Relaxed crystal structures

La6WO12 (R-3), relaxed in r2SCAN+rVV10:
{"group": "R-3", "cell": {"a": 10.273, "c": 9.902}, "sites": [["La", "18f", 0.048, 0.2563, 0.6488], ["W", "3a", 0, 0, 0], ["O", "18f", 0.0409, 0.1756, 0.8935], ["O", "18f", 0.0376, 0.2275, 0.4044]]}

CaZn7O8 (P3m1), relaxed in r2SCAN+rVV10:
{"group": "P3m1", "cell": {"a": 6.584, "c": 5.231}, "sites": [["Ca", "1a", 0, 0, 0], ["Zn", "1b", "1/3", "2/3", 0.4978], ["Zn", "3d", 0.5, 0.5, 0.9967], ["Zn", "3d", 0.8284, 0.1716, 0.5009], ["O", "1a", 0, 0, 0.4314], ["O", "1b", "1/3", "2/3", 0.8799], ["O", "3d", 0.4986, 0.5014, 0.3767], ["O", "3d", 0.8195, 0.1805, 0.8733]]}

Na3Zn2O4 (Pnnm), relaxed in r2SCAN+rVV10:
{"group": "Pnnm", "cell": {"a": 5.436, "b": 12.893, "c": 3.113}, "sites": [["Na", "2a", 0, 0, 0], ["Na", "4g", 0.1983, 0.1945, 0], ["Zn", "4g", 0.1234, 0.4091, 0], ["O", "4g", 0.2242, 0.5589, 0], ["O", "4g", 0.2567, 0.8359, 0]]}

Na3Zn2O4 (P-1), relaxed in r2SCAN+rVV10:
{"group": "P-1", "cell": {"a": 6.267, "b": 6.108, "c": 6.661, "alpha": 105.06, "beta": 108.17, "gamma": 90.5}, "sites": [["Zn", "2i", 0.8731, 0.0984, 0.6268], ["Zn", "2i", 0.4955, 0.3637, 0.8092], ["Na", "2i", 0.6039, 0.7167, 0.6479], ["Na", "2i", 0.0611, 0.5672, 0.7624], ["Na", "2i", 0.7146, 0.979, 0.1009], ["O", "2i", 0.0638, 0.063, 0.1193], ["O", "2i", 0.5632, 0.3075, 0.0966], ["O", "2i", 0.7135, 0.3556, 0.6584], ["O", "2i", 0.1873, 0.1888, 0.6064]]}
